Relaxed surfaces of Ag2HgSiTe2Se2 (C2)

Miller indices refer to the conventional cell with roughly a = 8.8 Å, b = 11.7 Å, c = 6.2 Å, beta = 135.0°. A slab's termination, or an adsorbate's site, needn't be the most stable one. Unless it was free, the lattice is the bulk crystal's, which may come from another functional.

A (110) slab (12 Ag, 6 Hg, 12 Se, 6 Si and 12 Te atoms), relaxed in r2SCAN with the first 22 atoms held:
48
Lattice="6.337 0 0 -0.0034 13.2664 0 0 0 30.822" pbc="T T F"
Se 1.799 4.869 11.75
Se 4.966 11.502 11.75
Ag 3.165 0.165 12.674
Ag 6.332 6.798 12.674
Te 4.945 2.165 13.402
Te 1.774 8.798 13.402
Hg 3.163 4.198 14.045
Hg 6.33 10.831 14.045
Se 4.527 6.471 14.788
Se 1.357 13.104 14.788
Si 6.332 1.561 15.436
Si 3.162 8.195 15.436
Te 1.382 3.58 16.086
Te 4.549 10.213 16.086
Ag 6.33 5.946 16.622
Ag 3.16 12.579 16.622
Se 4.966 1.123 17.224
Se 1.796 7.756 17.224
Ag 3.162 3.051 18.148
Ag 6.328 9.685 18.148
Te 4.941 5.052 18.876
Te 1.771 11.685 18.876
Te 2.078 5.626 7.704
Te 5.159 12.63 7.822
Ag 3.137 11.089 8.503
Hg 0.052 6.779 8.913
Hg 3.565 1.233 9.147
Se 4.671 3.645 9.257
Se 1.078 9.979 9.358
Si 3.147 5.208 9.941
Si 0.007 11.89 9.961
Te 4.449 7.316 10.631
Te 1.355 0.686 10.659
Ag 3.064 9.817 11.148
Ag 6.315 3.096 11.208
Hg 6.235 0.303 19.746
Hg 3.062 6.843 19.83
Se 1.238 2.648 20.024
Se 4.478 9.238 20.082
Si 3.169 10.946 20.882
Si 6.265 4.339 20.957
Ag 3.27 2.787 21.456
Ag 0.242 8.768 21.463
Te 4.305 13.083 21.693
Te 1.325 6.262 21.838
Ag 0.069 11.627 22.379
Se 2.082 10.203 22.722
Se 5.173 3.695 22.759

A (110) slab (6 Ag, 3 Hg, 6 Se, 3 Si and 6 Te atoms), relaxed in r2SCAN with the first 10 atoms held:
24
Lattice="6.337 0 0 -3.1702 6.6332 0 0 0 30.094" pbc="T T F"
Ag 3.165 0.165 11.946
Te 4.945 2.165 12.674
Hg 3.163 4.198 13.317
Se -1.81 6.471 14.06
Si -0.005 1.561 14.708
Te 1.382 3.58 15.358
Ag -0.007 5.946 15.894
Se 4.966 1.123 16.496
Ag 3.162 3.051 17.42
Te -1.396 5.052 18.148
Te 1.774 5.816 7.225
Hg 3.556 1.187 8.422
Se 4.531 3.667 8.512
Si 3.108 5.293 9.236
Te 1.306 0.703 9.977
Ag -0.056 3.123 10.327
Se 1.774 4.852 11.093
Hg 6.18 0.323 18.743
Se 1.302 2.676 19.448
Si 0.003 4.41 20.171
Ag 3.417 2.583 20.821
Te 1.228 6.538 20.906
Ag 3.392 5.315 21.759
Se -1.019 3.766 22.109

A (11-1) slab (6 Ag, 3 Hg, 6 Se, 3 Si and 6 Te atoms), relaxed in r2SCAN with the first 10 atoms held:
24
Lattice="6.1886 0 0 3.0961 6.6681 0 0 0 30.1464" pbc="T T F"
Se 1.716 3.181 11.795
Ag 6.187 1.203 12.776
Te 4.67 5.767 13.663
Ag 3.093 3.486 14.009
Se 4.469 1.467 14.969
Si 6.187 6.411 15.589
Te 7.703 4.448 16.106
Hg 6.185 2.283 16.96
Se 1.713 0.17 17.371
Ag 3.091 4.86 18.352
Te 2.178 2.29 7.662
Ag 6.147 3.491 8.389
Ag 0.442 0.565 8.801
Se 4.348 4.759 9.561
Si 3.07 2.884 9.961
Te 4.591 0.916 10.539
Hg 6.341 5.336 11.538
Te 4.641 2.72 19.196
Ag 2.73 0.732 19.841
Se 7.38 5.274 20.265
Si 6.111 3.513 21.126
Hg 3.312 5.918 21.697
Te 1.425 1.697 22.035
Se 4.775 4.058 22.819

A (010) slab (6 Ag, 3 Hg, 6 Se, 3 Si and 6 Te atoms), relaxed in r2SCAN with the first 10 atoms held:
24
Lattice="6.1886 0 0 0.0035 6.337 0 0 0 31.6579" pbc="T T F"
Ag 0 0 12.723
Hg 3.096 3.168 13.067
Te 1.578 1.388 14.566
Te 4.614 4.949 14.566
Si 3.094 0 16.048
Ag 0.002 3.168 15.996
Se 4.472 1.365 17.27
Se 1.72 4.972 17.27
Ag 3.096 3.168 18.591
Hg 0 0 18.935
Hg 0 0 8.32
Te 1.679 2.044 8.525
Te 4.513 4.293 8.525
Ag 3.094 0 9.899
Si 0.002 3.168 10.145
Se 4.846 1.754 11.308
Se 1.346 4.583 11.308
Te 1.533 1.762 20.388
Te 4.66 4.574 20.388
Si 0.002 3.168 21.9
Ag 3.094 0 22.002
Ag 0 0 23.187
Se 4.724 1.998 23.172
Se 1.468 4.339 23.172
